Relaxed structures from a DFT study of HNMe2 adsorbed on dried amorphous SiO2, with strained, exposed Si and 1.4 free OH per nm²

They can include metastable forms and reference structures, such as a clean host or a free molecule. Learned potentials proposed many of the starting structures, and made any amorphous part.

A slab (C2H15NO58Si29), relaxed in r2SCAN+rVV10 with the first 34 atoms held:
105
Lattice="12.0481 0 0 -0.1842 12.0409 0 0 0 31" pbc="T T F"
H 6.495 8.504 5
H 1.397 2.37 5.221
H 5.891 4.253 5.189
H 11.44 11.547 5.236
O 0.269 11.591 5.618
O 0.771 2.226 5.933
O 8.161 3.645 6.092
H 10.633 4.226 6.212
Si 6.606 3.958 6.436
Si 6.571 8.685 6.449
Si 0.771 0.764 6.654
O 7.192 10.182 6.744
H 2.94 4.14 6.884
Si 9.444 3.98 7.027
O 5.941 2.668 7.147
O 7.549 7.546 7.092
O 5.076 8.57 7.086
O 2.237 0.405 7.21
O 6.488 5.182 7.481
O 9.145 0.083 7.704
O 11.695 0.874 7.784
O 9.067 5.368 7.81
O 3.884 10.753 7.875
O 9.703 2.679 7.951
Si 7.654 6.183 7.968
Si 7.948 10.878 8
Si 3.326 0.06 8.346
Si 10.2 1.178 8.301
Si 4.285 9.267 8.312
O 8.806 9.659 8.647
O 2.967 8.441 8.835
O 6.863 11.426 9.101
O 5.329 9.28 9.562
O 2.308 11.819 9.685
Si 2.997 4.276 8.365
O 3.066 5.871 8.539
Si 5.359 2.492 8.63
O 4.485 1.139 8.657
O 4.362 3.691 9.018
O 1.771 3.608 9.216
O 6.682 2.594 9.546
O 7.377 6.42 9.544
Si 2.867 7.039 9.607
O 10.405 1.046 9.882
Si 9.166 9.513 10.243
O 1.416 6.801 10.297
O 10.652 10.055 10.545
O 9.192 3.194 10.71
O 4.104 7.119 10.666
Si 7.115 11.609 10.691
Si 7.71 2.534 10.769
Si 1.368 3.281 10.767
O 9.024 7.993 10.772
O 11.818 3.086 10.868
O 8.068 0.962 10.985
Si 10.474 2.201 11.018
Si 7.736 7.032 10.996
Si 5.048 8.425 10.952
O 8.072 10.378 11.079
Si 2.04 0.271 11.166
O 2.107 1.909 11.258
O 6.456 7.892 11.526
O 0.334 11.859 11.463
O 1.765 4.597 11.682
O 5.842 11.781 11.685
Si 1.199 6.135 11.761
Si 11.348 10.673 11.88
O 6.961 3.128 12.047
O 4.291 9.357 12.025
O 8.053 5.909 12.114
O 11.728 6.1 12.34
O 2.832 11.623 12.27
O 10.406 1.462 12.432
O 0.261 9.484 12.466
O 1.949 7.23 12.735
O 10.181 11.143 12.904
Si 3.612 10.42 13.037
Si 6.289 0.031 13.308
Si 9.411 0.475 13.382
Si 1.199 8.546 13.387
O 7.706 11.691 13.521
Si 7.343 2.755 13.581
Si 8.217 5.735 13.729
O 6.154 1.59 13.864
O 8.682 1.961 13.928
Si 11.374 6.329 13.93
O 2.456 9.532 13.873
O 4.851 11.137 13.898
O 9.781 6.071 14.107
O 7.602 4.269 14.202
H 6.476 6.991 14.326
O 0.061 7.779 14.351
H 0.1 0.491 14.539
O 7.406 6.888 14.535
H 11.359 2.043 14.894
O 0.005 5.184 14.873
N 10.138 0.338 15.134
C 11.465 1.008 15.211
H 0.9 5.365 15.169
H 10.751 10.432 15.18
H 9.029 10.534 15.561
H 9.488 0.899 15.683
C 9.996 11.009 15.706
H 11.841 0.958 16.233
H 10.239 11.07 16.767

A slab (C2H15NO58Si29), relaxed in r2SCAN+rVV10 with the first 34 atoms held:
105
Lattice="12.0481 0 0 -0.1842 12.0409 0 0 0 31" pbc="T T F"
H 6.495 8.504 5
H 1.397 2.37 5.221
H 5.891 4.253 5.189
H 11.44 11.547 5.236
O 0.269 11.591 5.618
O 0.771 2.226 5.933
O 8.161 3.645 6.092
H 10.633 4.226 6.212
Si 6.606 3.958 6.436
Si 6.571 8.685 6.449
Si 0.771 0.764 6.654
O 7.192 10.182 6.744
H 2.94 4.14 6.884
Si 9.444 3.98 7.027
O 5.941 2.668 7.147
O 7.549 7.546 7.092
O 5.076 8.57 7.086
O 2.237 0.405 7.21
O 6.488 5.182 7.481
O 9.145 0.083 7.704
O 11.695 0.874 7.784
O 9.067 5.368 7.81
O 3.884 10.753 7.875
O 9.703 2.679 7.951
Si 7.654 6.183 7.968
Si 7.948 10.878 8
Si 3.326 0.06 8.346
Si 10.2 1.178 8.301
Si 4.285 9.267 8.312
O 8.806 9.659 8.647
O 2.967 8.441 8.835
O 6.863 11.426 9.101
O 5.329 9.28 9.562
O 2.308 11.819 9.685
Si 2.997 4.276 8.365
O 3.065 5.871 8.539
Si 5.36 2.492 8.63
O 4.485 1.139 8.656
O 4.362 3.691 9.018
O 1.771 3.607 9.217
O 6.683 2.593 9.545
O 7.376 6.421 9.544
Si 2.867 7.039 9.607
O 10.404 1.046 9.882
Si 9.166 9.513 10.243
O 1.416 6.801 10.297
O 10.652 10.054 10.544
O 9.192 3.193 10.712
O 4.104 7.119 10.665
Si 7.114 11.609 10.691
Si 7.71 2.533 10.77
Si 1.367 3.28 10.767
O 9.024 7.992 10.772
O 11.817 3.085 10.868
O 8.068 0.961 10.987
Si 10.474 2.2 11.019
Si 7.736 7.032 10.995
Si 5.048 8.425 10.952
O 8.072 10.377 11.078
Si 2.04 0.271 11.166
O 2.107 1.909 11.258
O 6.456 7.892 11.526
O 0.333 11.859 11.462
O 1.764 4.597 11.681
O 5.841 11.78 11.684
Si 1.198 6.135 11.761
Si 11.347 10.673 11.88
O 6.959 3.128 12.046
O 4.29 9.357 12.025
O 8.052 5.908 12.112
O 11.727 6.1 12.339
O 2.831 11.622 12.27
O 10.408 1.461 12.433
O 0.261 9.484 12.465
O 1.948 7.23 12.736
O 10.18 11.142 12.902
Si 3.611 10.419 13.037
Si 6.287 0.03 13.307
Si 9.409 0.474 13.38
Si 1.198 8.545 13.387
O 7.704 11.689 13.519
Si 7.342 2.755 13.581
Si 8.216 5.735 13.728
O 6.153 1.589 13.863
O 8.681 1.96 13.925
Si 11.372 6.329 13.929
O 2.455 9.531 13.873
O 4.849 11.136 13.898
O 9.779 6.072 14.107
O 7.603 4.269 14.201
H 6.477 7.002 14.308
O 0.059 7.779 14.35
O 7.402 6.887 14.532
H 0.091 0.489 14.551
H 11.345 2.036 14.909
O 0.005 5.185 14.873
N 10.127 0.329 15.136
C 11.452 1 15.222
H 0.897 5.368 15.172
H 10.742 10.423 15.174
H 9.018 10.52 15.548
H 9.473 0.885 15.684
C 9.984 10.996 15.699
H 11.824 0.945 16.245
H 10.222 11.051 16.762

A slab (C2H15NO58Si29), relaxed in r2SCAN+rVV10 with the first 34 atoms held:
105
Lattice="12.0481 0 0 -0.1842 12.0409 0 0 0 31" pbc="T T F"
H 6.495 8.504 5
H 1.397 2.37 5.221
H 5.891 4.253 5.189
H 11.44 11.547 5.236
O 0.269 11.591 5.618
O 0.771 2.226 5.933
O 8.161 3.645 6.092
H 10.633 4.226 6.212
Si 6.606 3.958 6.436
Si 6.571 8.685 6.449
Si 0.771 0.764 6.654
O 7.192 10.182 6.744
H 2.94 4.14 6.884
Si 9.444 3.98 7.027
O 5.941 2.668 7.147
O 7.549 7.546 7.092
O 5.076 8.57 7.086
O 2.237 0.405 7.21
O 6.488 5.182 7.481
O 9.145 0.083 7.704
O 11.695 0.874 7.784
O 9.067 5.368 7.81
O 3.884 10.753 7.875
O 9.703 2.679 7.951
Si 7.654 6.183 7.968
Si 7.948 10.878 8
Si 3.326 0.06 8.346
Si 10.2 1.178 8.301
Si 4.285 9.267 8.312
O 8.806 9.659 8.647
O 2.967 8.441 8.835
O 6.863 11.426 9.101
O 5.329 9.28 9.562
O 2.308 11.819 9.685
Si 2.997 4.279 8.364
O 3.07 5.873 8.538
Si 5.359 2.493 8.63
O 4.486 1.139 8.656
O 4.361 3.691 9.018
O 1.769 3.613 9.216
O 7.377 6.421 9.544
O 6.679 2.596 9.552
Si 2.866 7.039 9.608
O 10.408 1.045 9.882
Si 9.167 9.512 10.242
O 1.417 6.794 10.297
O 10.655 10.053 10.536
O 9.197 3.193 10.707
O 4.104 7.121 10.666
Si 7.116 11.609 10.69
Si 7.715 2.532 10.769
Si 1.371 3.286 10.768
O 9.024 7.992 10.774
O 11.821 3.085 10.877
O 8.074 0.96 10.982
Si 10.477 2.199 11.019
Si 7.732 7.035 10.996
Si 5.045 8.428 10.953
O 8.073 10.377 11.077
Si 2.041 0.277 11.164
O 2.112 1.914 11.255
O 6.455 7.899 11.523
O 0.33 11.871 11.455
O 1.766 4.599 11.685
O 5.841 11.788 11.681
Si 1.204 6.139 11.769
Si 11.352 10.676 11.867
O 4.287 9.364 12.022
O 6.981 3.122 12.057
O 8.043 5.911 12.115
O 11.73 6.102 12.343
O 2.829 11.628 12.271
O 10.403 1.47 12.441
O 0.272 9.499 12.457
O 1.948 7.248 12.727
O 10.179 11.142 12.887
Si 3.609 10.424 13.037
Si 6.286 0.033 13.303
Si 9.41 0.466 13.38
Si 1.2 8.555 13.385
O 7.705 11.691 13.509
Si 7.356 2.749 13.593
Si 8.208 5.741 13.729
O 6.162 1.589 13.869
Si 11.372 6.357 13.928
O 2.454 9.543 13.876
O 4.85 11.142 13.895
O 8.693 1.951 13.96
O 9.771 6.091 14.101
O 7.619 4.266 14.208
O 0.044 7.803 14.337
H 6.438 6.903 14.428
O 7.389 6.879 14.546
H 0.109 0.099 14.587
H 11.589 1.761 14.798
O 0.08 5.284 14.893
H 11.688 4.436 14.977
N 10.136 0.271 15.134
C 11.54 0.752 15.201
H 10.468 10.272 15.152
H 8.795 10.614 15.61
H 9.564 0.909 15.683
C 9.825 10.947 15.71
H 11.891 0.73 16.232
H 10.121 10.97 16.759

A slab (C2H15NO58Si29), relaxed in r2SCAN+rVV10 with the first 34 atoms held:
105
Lattice="12.0481 0 0 -0.1842 12.0409 0 0 0 31" pbc="T T F"
H 6.495 8.504 5
H 1.397 2.37 5.221
H 5.891 4.253 5.189
H 11.44 11.547 5.236
O 0.269 11.591 5.618
O 0.771 2.226 5.933
O 8.161 3.645 6.092
H 10.633 4.226 6.212
Si 6.606 3.958 6.436
Si 6.571 8.685 6.449
Si 0.771 0.764 6.654
O 7.192 10.182 6.744
H 2.94 4.14 6.884
Si 9.444 3.98 7.027
O 5.941 2.668 7.147
O 7.549 7.546 7.092
O 5.076 8.57 7.086
O 2.237 0.405 7.21
O 6.488 5.182 7.481
O 9.145 0.083 7.704
O 11.695 0.874 7.784
O 9.067 5.368 7.81
O 3.884 10.753 7.875
O 9.703 2.679 7.951
Si 7.654 6.183 7.968
Si 7.948 10.878 8
Si 3.326 0.06 8.346
Si 10.2 1.178 8.301
Si 4.285 9.267 8.312
O 8.806 9.659 8.647
O 2.967 8.441 8.835
O 6.863 11.426 9.101
O 5.329 9.28 9.562
O 2.308 11.819 9.685
Si 2.997 4.279 8.364
O 3.07 5.873 8.537
Si 5.359 2.493 8.63
O 4.486 1.139 8.656
O 4.361 3.691 9.018
O 1.769 3.613 9.216
O 7.377 6.42 9.544
O 6.679 2.596 9.552
Si 2.866 7.039 9.608
O 10.408 1.045 9.882
Si 9.167 9.512 10.242
O 1.417 6.794 10.297
O 10.655 10.053 10.536
O 9.197 3.193 10.706
O 4.104 7.121 10.666
Si 7.116 11.609 10.69
Si 7.715 2.532 10.769
Si 1.371 3.286 10.768
O 9.024 7.992 10.774
O 11.821 3.085 10.877
O 8.074 0.96 10.982
Si 10.477 2.199 11.018
Si 7.732 7.035 10.996
Si 5.045 8.427 10.953
O 8.073 10.377 11.077
Si 2.041 0.276 11.164
O 2.112 1.914 11.255
O 6.456 7.899 11.523
O 0.33 11.871 11.456
O 1.766 4.598 11.686
O 5.842 11.788 11.681
Si 1.204 6.139 11.769
Si 11.352 10.676 11.867
O 4.288 9.364 12.022
O 6.981 3.121 12.058
O 8.044 5.911 12.115
O 11.73 6.102 12.342
O 2.829 11.628 12.271
O 10.403 1.47 12.441
O 0.272 9.499 12.457
O 1.948 7.248 12.727
O 10.179 11.142 12.887
Si 3.61 10.424 13.037
Si 6.287 0.033 13.303
Si 9.411 0.466 13.381
Si 1.2 8.555 13.385
O 7.705 11.691 13.509
Si 7.356 2.749 13.593
Si 8.209 5.74 13.73
O 6.162 1.589 13.869
Si 11.373 6.357 13.928
O 2.454 9.543 13.876
O 4.85 11.142 13.895
O 8.693 1.951 13.961
O 9.772 6.09 14.101
O 7.619 4.266 14.208
O 0.044 7.804 14.336
H 6.438 6.899 14.431
O 7.39 6.878 14.546
H 0.111 0.081 14.586
H 11.604 1.749 14.784
O 0.083 5.284 14.892
H 11.693 4.435 14.976
N 10.14 0.272 15.133
C 11.547 0.744 15.195
H 10.455 10.27 15.152
H 8.788 10.627 15.622
H 9.573 0.916 15.682
C 9.821 10.951 15.714
H 11.899 0.727 16.226
H 10.125 10.973 16.761

A slab (H8O58Si29), relaxed in r2SCAN+rVV10 with the first 34 atoms held:
95
Lattice="12.0481 0 0 -0.1842 12.0409 0 0 0 27" pbc="T T F"
H 6.495 8.504 5
H 1.397 2.37 5.221
H 5.891 4.253 5.189
H 11.44 11.547 5.236
O 0.269 11.591 5.618
O 0.771 2.226 5.933
O 8.161 3.645 6.092
H 10.633 4.226 6.212
Si 6.606 3.958 6.436
Si 6.571 8.685 6.449
Si 0.771 0.764 6.654
O 7.192 10.182 6.744
H 2.94 4.14 6.884
Si 9.444 3.98 7.027
O 5.941 2.668 7.147
O 7.549 7.546 7.092
O 5.076 8.57 7.086
O 2.237 0.405 7.21
O 6.488 5.182 7.481
O 9.145 0.083 7.704
O 11.695 0.874 7.784
O 9.067 5.368 7.81
O 3.884 10.753 7.875
O 9.703 2.679 7.951
Si 7.654 6.183 7.968
Si 7.948 10.878 8
Si 3.326 0.06 8.346
Si 10.2 1.178 8.301
Si 4.285 9.267 8.312
O 8.806 9.659 8.647
O 2.967 8.441 8.835
O 6.863 11.426 9.101
O 5.329 9.28 9.562
O 2.308 11.819 9.685
Si 2.978 4.293 8.356
O 3.063 5.885 8.525
Si 5.341 2.506 8.634
O 4.483 1.143 8.652
O 4.335 3.699 9.005
O 1.746 3.638 9.208
O 6.594 2.647 9.644
O 7.395 6.402 9.553
Si 2.861 7.042 9.605
O 10.468 1.078 9.869
O 1.405 6.806 10.282
Si 9.108 9.525 10.278
O 9.172 3.246 10.542
O 4.093 7.123 10.668
O 10.523 10.164 10.731
Si 7.071 11.623 10.682
Si 7.737 2.517 10.754
Si 1.371 3.321 10.767
O 9.013 7.993 10.785
O 8.117 0.938 10.85
Si 10.459 2.298 10.923
O 11.812 3.161 10.88
Si 7.741 7.003 11.016
Si 5.052 8.419 10.953
O 7.951 10.335 11.084
Si 2.029 0.291 11.162
O 2.093 1.931 11.231
O 6.449 7.855 11.524
O 0.315 11.905 11.498
O 5.793 11.925 11.644
O 1.79 4.629 11.677
Si 1.208 6.166 11.762
O 4.317 9.384 12.014
Si 11.334 10.757 12.014
O 8.066 5.88 12.141
O 7.216 2.969 12.188
O 10.214 1.589 12.333
O 2.826 11.635 12.253
O 11.748 6.117 12.355
O 0.221 9.547 12.562
O 1.951 7.297 12.698
Si 3.615 10.437 13.022
O 10.26 11.329 13.148
Si 9.335 0.524 13.232
Si 6.264 0.08 13.278
O 7.698 11.719 13.313
Si 1.204 8.579 13.417
Si 7.534 2.648 13.75
Si 8.281 5.694 13.761
O 2.477 9.556 13.868
O 4.856 11.172 13.864
O 6.253 1.577 13.986
Si 11.417 6.34 13.955
O 9.818 6.122 14.107
O 8.818 1.75 14.242
O 7.816 4.179 14.272
O 0.11 7.777 14.382
H 6.441 6.699 14.539
O 7.395 6.77 14.584
O 0.043 5.177 14.864
H 0.853 5.392 15.327
